Relaxed structures from a DFT study of interstitial Cu at the As core of the 30° Shockley partial in GaAs (F-43m)

They can include metastable forms and reference structures, such as a clean host or a free molecule. Learned potentials proposed many of the starting structures, and made any amorphous part.

The defect in the dipole's cell (As288CuGa288, charge -1), relaxed in r2SCAN:
577
Lattice="21.4436 -19.6645 0.9696 20.3312 19.6645 -0.8532 0 0 16.0337" pbc="T T T"
As 12.499 9.416 -0.366
Ga 28.728 10.249 -0.279
As 17.194 6.13 -0.187
As 24.154 6.128 -0.153
Ga 19.515 6.942 -0.153
Ga 26.46 6.948 -0.204
As 19.492 9.396 -0.165
As 26.432 9.4 -0.205
Ga 14.834 10.22 -0.236
Ga 21.81 10.213 -0.156
As 14.858 12.679 -0.208
Ga 17.261 3.676 -0.117
Ga 24.219 3.675 -0.1
As 21.817 12.668 -0.119
Ga 17.191 13.489 -0.133
Ga 24.132 13.491 -0.142
As 24.171 15.945 -0.068
As 17.253 15.944 -0.046
Ga 19.585 16.776 -0.019
Ga 15.142 0.385 0.085
Ga 26.86 -2.855 0.233
As 12.867 -0.441 0.157
Ga 12.937 -2.897 0.298
As 31.643 -3.583 0.392
Ga 10.707 -6.182 0.515
Ga 31.623 -6.065 0.49
As 10.667 -3.755 0.526
As 8.394 -6.981 0.61
Ga 6.152 -2.887 0.734
Ga 34 -2.806 0.859
As 6.256 -0.419 0.9
Ga 3.99 0.421 0.981
As 41.215 -0.425 1.096
Ga 38.929 0.412 1.158
As 4.233 2.879 1.2
As 34.16 -0.365 1.278
Ga 6.587 3.686 1.317
As 6.64 6.149 1.355
Ga 34.488 3.748 1.505
As 34.527 6.189 1.535
Ga 8.978 6.944 1.555
Ga 11.329 10.258 1.613
As 11.396 2.787 1.67
As 32.189 2.997 1.674
As 13.681 6.113 1.719
Ga 29.909 7.003 1.673
As 29.893 9.44 1.697
Ga 13.718 3.645 1.806
Ga 27.679 3.682 1.849
As 27.623 6.138 1.791
Ga 16.01 6.937 1.802
As 15.999 9.397 1.781
As 22.966 9.393 1.844
Ga 18.325 10.211 1.837
Ga 25.276 10.212 1.809
As 25.274 12.662 1.847
As 18.438 2.854 1.908
As 25.382 2.858 1.908
Ga 20.747 3.672 1.917
As 20.682 6.125 1.859
Ga 22.994 6.941 1.852
As 18.342 12.668 1.874
Ga 20.663 13.489 1.894
As 23.221 -0.419 2.043
As 30.041 -0.406 1.952
Ga 25.52 0.405 2.005
As 20.714 15.944 1.977
Ga 23.034 16.779 1.96
As 16.305 -0.424 2.099
Ga 11.521 0.319 2.093
Ga 18.589 0.403 2.053
As 18.729 -16.789 2.208
Ga 21.042 -15.959 2.174
As 21.107 -13.503 2.249
As 21.044 -3.685 2.186
Ga 16.398 -2.877 2.211
Ga 23.354 -2.87 2.187
Ga 16.498 -12.668 2.311
Ga 23.426 -12.683 2.257
As 16.503 -10.22 2.334
As 23.45 -10.227 2.285
Ga 18.811 -9.405 2.289
Ga 25.774 -9.412 2.327
As 18.79 -6.954 2.271
As 25.767 -6.955 2.301
Ga 14.157 -6.152 2.349
Ga 21.1 -6.138 2.254
As 14.106 -3.705 2.298
As 28.051 -3.676 2.28
Ga 30.372 -2.819 2.317
Ga 28.092 -6.131 2.372
Ga 32.168 0.657 2.375
As 30.448 -10.246 2.476
Ga 11.879 -9.435 2.457
As 11.866 -6.999 2.488
As 32.794 -6.93 2.531
Ga 7.247 -6.176 2.636
Ga 9.553 -2.873 2.581
As 7.267 -3.738 2.705
Ga 35.136 -6.148 2.755
As 35.19 -3.691 2.842
Ga 37.547 -2.89 2.936
Ga 7.5 0.379 2.899
As 2.831 -0.419 2.966
Ga 0.549 0.417 3.023
As 37.786 -0.437 3.145
Ga 35.504 0.366 3.243
As 9.641 -0.569 3.323
As 7.765 2.829 3.291
As 35.615 2.854 3.459
Ga 10.142 3.585 3.591
As 10.157 6.075 3.581
Ga 33.38 6.992 3.559
As 12.493 9.406 3.643
Ga 31.083 3.85 3.689
As 31.05 6.263 3.68
Ga 12.486 6.929 3.692
Ga 28.737 10.223 3.725
As 14.937 2.832 3.841
As 28.841 2.863 3.84
As 17.191 6.124 3.821
Ga 26.464 6.949 3.801
As 19.49 9.393 3.843
As 26.433 9.397 3.801
Ga 14.825 10.219 3.772
As 14.847 12.682 3.803
As 21.919 2.853 3.931
Ga 17.249 3.669 3.888
Ga 24.219 3.672 3.907
As 24.159 6.125 3.853
Ga 19.511 6.939 3.855
Ga 21.807 10.211 3.851
As 21.815 12.666 3.887
Ga 17.18 13.488 3.88
Ga 24.128 13.489 3.863
As 24.168 15.944 3.941
Ga 22.063 0.402 4.038
Ga 28.913 0.383 3.977
As 17.233 15.944 3.973
Ga 19.563 16.776 3.994
As 12.853 -0.444 4.133
As 19.772 -0.418 4.059
As 26.628 -0.419 4.053
Ga 15.129 0.381 4.092
As 22.182 -16.784 4.17
Ga 17.576 -15.965 4.23
Ga 24.513 -15.953 4.18
As 17.578 -3.693 4.212
As 24.531 -3.69 4.215
Ga 19.877 -2.87 4.18
Ga 26.847 -2.863 4.248
As 17.639 -13.506 4.297
As 24.583 -13.496 4.262
Ga 19.949 -12.684 4.261
Ga 26.916 -12.685 4.325
As 19.966 -10.228 4.289
As 26.949 -10.221 4.345
Ga 22.281 -9.41 4.286
As 15.33 -6.966 4.338
As 22.266 -6.956 4.267
Ga 17.631 -6.143 4.278
Ga 24.585 -6.143 4.29
Ga 12.952 -2.889 4.314
As 13.049 -10.24 4.434
Ga 15.349 -9.412 4.35
As 29.296 -6.927 4.404
As 31.658 -3.581 4.396
Ga 29.282 -9.4 4.454
Ga 10.717 -6.215 4.524
Ga 31.628 -6.063 4.496
As 10.691 -3.789 4.536
As 8.4 -7.002 4.614
Ga 6.146 -2.881 4.733
Ga 34.038 -2.844 4.852
As 6.255 -0.414 4.872
Ga 32.253 0.652 4.858
Ga 3.988 0.424 4.985
As 41.151 -0.423 5.125
Ga 38.864 0.413 5.2
As 4.223 2.881 5.21
As 34.375 -0.43 5.274
Ga 6.577 3.688 5.27
As 6.635 6.148 5.367
Ga 34.509 3.752 5.483
As 34.535 6.19 5.542
Ga 8.98 6.932 5.545
As 32.226 2.976 5.638
Ga 11.325 10.257 5.618
As 11.378 2.764 5.671
As 13.674 6.102 5.722
Ga 29.904 7.003 5.713
As 29.894 9.436 5.719
Ga 13.711 3.631 5.797
Ga 27.67 3.684 5.828
As 27.617 6.138 5.8
Ga 16.003 6.93 5.807
As 15.995 9.39 5.786
Ga 18.322 10.205 5.843
Ga 25.272 10.2 5.816
As 30.241 -0.349 5.947
As 18.442 2.854 5.91
As 25.376 2.856 5.917
Ga 20.749 3.671 5.923
As 20.683 6.123 5.865
Ga 22.994 6.937 5.857
As 22.962 9.388 5.851
As 25.262 12.648 5.852
As 18.339 12.661 5.879
Ga 20.66 13.484 5.899
Ga 25.485 0.403 6.044
As 20.706 15.939 5.979
Ga 23.02 16.777 5.959
As 16.345 -0.429 6.078
As 23.198 -0.422 6.071
Ga 11.624 0.33 6.13
Ga 18.62 0.405 6.05
As 18.712 -16.787 6.22
Ga 21.029 -15.956 6.185
As 21.043 -3.688 6.2
Ga 16.424 -2.881 6.215
Ga 23.351 -2.872 6.199
As 21.099 -13.5 6.259
Ga 16.504 -12.668 6.317
Ga 23.42 -12.676 6.267
As 16.505 -10.221 6.346
As 23.448 -10.22 6.294
Ga 18.812 -9.406 6.3
Ga 25.775 -9.405 6.337
As 18.791 -6.955 6.285
As 25.774 -6.945 6.31
Ga 21.1 -6.14 6.266
As 14.139 -3.723 6.29
As 28.073 -3.654 6.285
Ga 30.4 -2.781 6.316
Ga 14.174 -6.171 6.354
Ga 28.101 -6.115 6.378
As 30.447 -10.255 6.481
Ga 11.892 -9.475 6.46
As 11.894 -7.051 6.474
As 32.788 -6.931 6.541
Ga 7.236 -6.207 6.633
Ga 9.55 -3.035 6.588
As 7.234 -3.769 6.708
Ga 35.129 -6.147 6.774
As 35.172 -3.688 6.877
Ga 7.33 0.41 6.927
Ga 37.523 -2.878 6.957
As 2.809 -0.42 6.953
Ga 0.54 0.422 7.013
As 9.516 -0.63 7.169
As 37.699 -0.418 7.2
Ga 35.407 0.445 7.334
As 7.75 2.837 7.278
As 35.595 2.903 7.482
Ga 10.145 3.584 7.591
As 10.151 6.073 7.583
Ga 33.379 6.977 7.575
As 12.492 9.404 7.648
Ga 31.085 3.728 7.677
As 31.071 6.178 7.681
Ga 12.483 6.927 7.692
Ga 28.728 10.226 7.732
As 14.946 2.842 7.838
As 28.812 2.885 7.84
As 17.194 6.128 7.826
Ga 26.459 6.939 7.812
As 26.43 9.389 7.809
Ga 14.827 10.212 7.778
As 14.852 12.673 7.809
Ga 28.998 0.442 7.912
As 21.917 2.852 7.941
Ga 17.257 3.675 7.889
Ga 24.22 3.673 7.917
As 24.153 6.124 7.864
Ga 19.514 6.94 7.862
As 19.489 9.393 7.851
Ga 21.806 10.208 7.859
As 21.807 12.662 7.895
Ga 17.184 13.485 7.884
Ga 24.12 13.479 7.868
As 24.141 15.933 7.941
As 26.698 -0.407 8.033
As 17.243 15.94 7.971
Ga 19.571 16.774 8.001
As 12.951 -0.461 8.093
As 19.75 -0.419 8.085
Ga 15.201 0.398 8.059
Ga 22.041 0.4 8.063
As 22.177 -16.782 8.176
Ga 17.574 -15.958 8.246
Ga 24.507 -15.949 8.183
As 17.577 -3.694 8.229
As 24.54 -3.682 8.223
Ga 19.876 -2.871 8.194
As 17.636 -13.501 8.311
As 24.579 -13.493 8.269
Ga 19.947 -12.681 8.273
Ga 26.914 -12.687 8.331
As 19.967 -10.225 8.301
Ga 22.282 -9.407 8.296
As 22.271 -6.952 8.277
Ga 17.629 -6.145 8.293
Ga 24.59 -6.136 8.297
Ga 12.99 -2.917 8.294
Ga 26.858 -2.854 8.25
As 26.947 -10.223 8.354
Ga 15.345 -9.42 8.364
As 15.327 -6.972 8.356
As 29.292 -6.928 8.411
As 31.642 -3.582 8.409
As 13.042 -10.247 8.46
Ga 29.279 -9.401 8.455
Ga 10.739 -6.307 8.494
Ga 31.622 -6.064 8.507
As 10.76 -3.901 8.485
As 8.398 -7.008 8.614
Ga 6.11 -2.903 8.731
Ga 33.999 -2.806 8.877
As 6.139 -0.428 8.881
Ga 3.899 0.438 8.989
As 41.189 -0.426 9.129
Ga 38.911 0.412 9.184
As 4.213 2.884 9.215
As 34.163 -0.364 9.298
Ga 6.581 3.677 9.271
As 6.632 6.142 9.375
Ga 34.489 3.747 9.53
Ga 8.974 6.94 9.541
As 34.528 6.187 9.566
Ga 11.327 10.255 9.624
As 9.569 -0.632 9.736
As 11.42 2.807 9.666
As 32.189 2.997 9.694
As 13.688 6.128 9.725
Ga 29.909 6.998 9.691
As 29.894 9.436 9.715
Ga 13.737 3.669 9.795
As 27.622 6.136 9.809
Ga 16.017 6.943 9.814
As 16.001 9.4 9.797
Ga 25.274 10.205 9.822
As 18.437 2.854 9.917
As 25.382 2.858 9.926
Ga 20.747 3.671 9.931
Ga 27.679 3.681 9.867
As 20.681 6.123 9.875
Ga 22.993 6.938 9.868
As 22.964 9.39 9.859
Ga 18.326 10.212 9.853
As 18.34 12.668 9.89
As 25.268 12.654 9.854
Ga 20.661 13.486 9.91
As 30.043 -0.406 9.97
Ga 11.752 0.384 10.024
Ga 25.521 0.405 10.027
As 20.706 15.941 9.993
Ga 23.023 16.773 9.972
As 16.293 -0.422 10.111
As 23.222 -0.419 10.07
Ga 18.584 0.404 10.076
As 18.718 -16.789 10.227
Ga 21.029 -15.955 10.192
As 21.046 -3.686 10.211
Ga 16.416 -2.875 10.228
Ga 23.356 -2.87 10.209
As 21.1 -13.5 10.268
Ga 16.499 -12.67 10.333
Ga 23.419 -12.679 10.276
As 23.446 -10.223 10.303
Ga 18.812 -9.406 10.311
Ga 25.77 -9.406 10.343
As 18.793 -6.955 10.297
As 25.766 -6.95 10.319
Ga 21.102 -6.138 10.275
As 14.129 -3.715 10.307
As 28.051 -3.674 10.297
Ga 30.372 -2.818 10.335
As 16.504 -10.221 10.36
Ga 14.164 -6.165 10.365
Ga 28.091 -6.129 10.388
Ga 9.562 -3.01 10.407
Ga 32.17 0.657 10.394
As 30.445 -10.249 10.484
Ga 11.883 -9.45 10.486
As 11.874 -7.015 10.513
As 32.792 -6.933 10.547
Ga 7.243 -6.201 10.633
As 7.255 -3.76 10.683
Ga 35.135 -6.15 10.772
Ga 7.503 0.393 10.764
As 35.189 -3.692 10.86
Ga 37.545 -2.891 10.957
As 2.812 -0.426 10.99
Ga 0.535 0.419 11.051
As 37.783 -0.439 11.174
Ga 35.503 0.364 11.269
As 7.799 2.821 11.264
As 35.615 2.852 11.482
Ga 10.167 3.627 11.577
As 10.156 6.102 11.576
Ga 33.377 7.003 11.588
Ga 31.084 3.853 11.709
As 31.05 6.267 11.701
Ga 12.494 6.934 11.7
As 12.496 9.409 11.658
Ga 28.739 10.231 11.74
As 14.937 2.847 11.841
As 17.192 6.126 11.836
Ga 26.465 6.952 11.818
As 26.434 9.403 11.817
Ga 14.829 10.222 11.789
As 14.849 12.685 11.82
As 21.916 2.854 11.948
As 28.842 2.865 11.859
Ga 17.259 3.671 11.901
Ga 24.218 3.673 11.924
As 24.159 6.127 11.871
Ga 19.514 6.939 11.872
As 19.492 9.394 11.859
Ga 21.81 10.211 11.868
As 21.818 12.666 11.902
Ga 17.183 13.489 11.899
Ga 24.133 13.486 11.877
As 24.174 15.941 11.944
Ga 28.915 0.384 11.995
As 17.238 15.945 11.993
Ga 19.57 16.775 12.016
As 12.782 -0.446 12.115
As 19.755 -0.417 12.085
As 26.631 -0.419 12.073
Ga 15.086 0.399 12.084
Ga 22.052 0.403 12.061
As 22.173 -16.783 12.185
Ga 24.501 -15.953 12.191
As 17.572 -3.688 12.239
As 24.533 -3.69 12.235
Ga 19.873 -2.869 12.203
Ga 17.575 -15.965 12.252
As 17.639 -13.507 12.319
As 24.579 -13.496 12.278
Ga 19.949 -12.684 12.283
Ga 26.91 -12.679 12.333
As 19.967 -10.228 12.311
Ga 22.282 -9.41 12.306
As 22.268 -6.956 12.288
Ga 17.627 -6.14 12.3
Ga 24.586 -6.142 12.309
Ga 12.952 -2.9 12.295
Ga 26.849 -2.863 12.267
As 26.947 -10.217 12.358
Ga 15.346 -9.406 12.373
As 15.324 -6.959 12.366
As 29.296 -6.927 12.418
As 31.658 -3.582 12.414
As 13.044 -10.224 12.474
Ga 29.281 -9.4 12.463
Ga 10.687 -6.157 12.5
Ga 31.628 -6.064 12.512
As 10.658 -3.696 12.473
As 8.391 -6.99 12.625
Ga 6.161 -2.911 12.729
As 6.37 -0.451 12.809
Ga 34.038 -2.845 12.871
Ga 4.069 0.41 12.948
Ga 32.252 0.652 12.878
As 41.161 -0.425 13.157
Ga 38.872 0.412 13.226
As 4.23 2.871 13.204
Ga 6.572 3.68 13.237
As 34.372 -0.433 13.296
As 6.635 6.144 13.364
Ga 34.509 3.753 13.503
Ga 8.972 6.945 13.54
As 11.428 2.851 13.647
As 34.536 6.192 13.563
Ga 11.328 10.258 13.634
As 32.226 2.977 13.656
As 13.682 6.119 13.741
Ga 29.904 7.017 13.731
As 29.89 9.454 13.739
Ga 13.8 3.658 13.838
Ga 27.671 3.69 13.845
As 27.619 6.146 13.817
Ga 16.015 6.94 13.825
As 16.002 9.399 13.804
Ga 25.275 10.208 13.834
As 18.435 2.855 13.929
As 25.376 2.859 13.934
Ga 20.746 3.67 13.942
As 20.682 6.123 13.883
Ga 22.994 6.939 13.875
As 22.965 9.391 13.868
Ga 18.33 10.211 13.861
As 18.349 12.667 13.896
As 25.268 12.657 13.87
Ga 20.671 13.489 13.917
As 30.242 -0.349 13.965
As 20.729 15.945 13.996
Ga 23.052 16.781 13.978
As 16.272 -0.419 14.098
As 23.197 -0.421 14.086
Ga 18.571 0.404 14.065
Ga 25.484 0.406 14.06
As 18.717 -16.789 14.24
Ga 21.034 -15.959 14.206
As 21.041 -3.687 14.219
Ga 16.393 -2.872 14.231
Ga 23.35 -2.871 14.218
Ga 11.647 0.26 14.152
As 21.102 -13.503 14.278
Ga 16.504 -12.665 14.337
Ga 23.422 -12.679 14.285
As 23.451 -10.222 14.312
Ga 18.812 -9.404 14.318
As 18.789 -6.953 14.304
As 25.776 -6.946 14.327
Ga 21.099 -6.139 14.284
As 14.098 -3.695 14.314
As 28.075 -3.656 14.302
Ga 30.401 -2.782 14.333
As 16.505 -10.217 14.366
Ga 25.776 -9.405 14.354
Ga 14.15 -6.145 14.369
Ga 28.104 -6.118 14.396
As 30.446 -10.246 14.494
Ga 11.869 -9.405 14.48
As 11.845 -6.957 14.497
Ga 9.541 -2.949 14.541
Cu 9.576 1.536 14.511
As 32.79 -6.93 14.558
Ga 7.24 -6.19 14.656
As 7.247 -3.752 14.718
Ga 35.131 -6.146 14.791
As 35.175 -3.688 14.894
Ga 7.402 0.314 14.916
Ga 37.527 -2.879 14.975
As 2.898 -0.417 14.954
Ga 0.603 0.415 15.022
As 37.701 -0.419 15.219
As 9.62 -0.66 15.338
As 7.705 2.879 15.273
Ga 35.408 0.444 15.351
As 35.599 2.901 15.498
As 10.152 6.142 15.598
Ga 33.372 6.995 15.583
Ga 10.22 3.698 15.656
Ga 31.084 3.733 15.692
As 31.07 6.184 15.696
Ga 12.502 6.944 15.721
Ga 28.998 0.443 15.928
As 14.95 2.836 15.886
As 28.812 2.888 15.856
As 26.699 -0.407 16.047
As 21.915 2.853 15.958
As 19.735 -0.417 16.087
Ga 22.031 0.401 16.071
As 22.197 -16.786 16.19
Ga 24.528 -15.96 16.198
As 17.56 -3.688 16.241
As 24.541 -3.683 16.239
Ga 19.862 -2.869 16.207
Ga 17.578 -15.959 16.264
As 17.639 -13.502 16.327
As 24.588 -13.502 16.282
Ga 19.95 -12.682 16.291
Ga 26.92 -12.693 16.34
As 19.97 -10.226 16.317
Ga 22.285 -9.408 16.313
As 22.272 -6.953 16.293
Ga 17.618 -6.139 16.304
Ga 24.592 -6.138 16.315
As 26.951 -10.228 16.368
Ga 15.338 -9.407 16.377
As 15.313 -6.958 16.366
As 29.294 -6.931 16.429
As 13.032 -10.222 16.463
Ga 29.282 -9.404 16.475
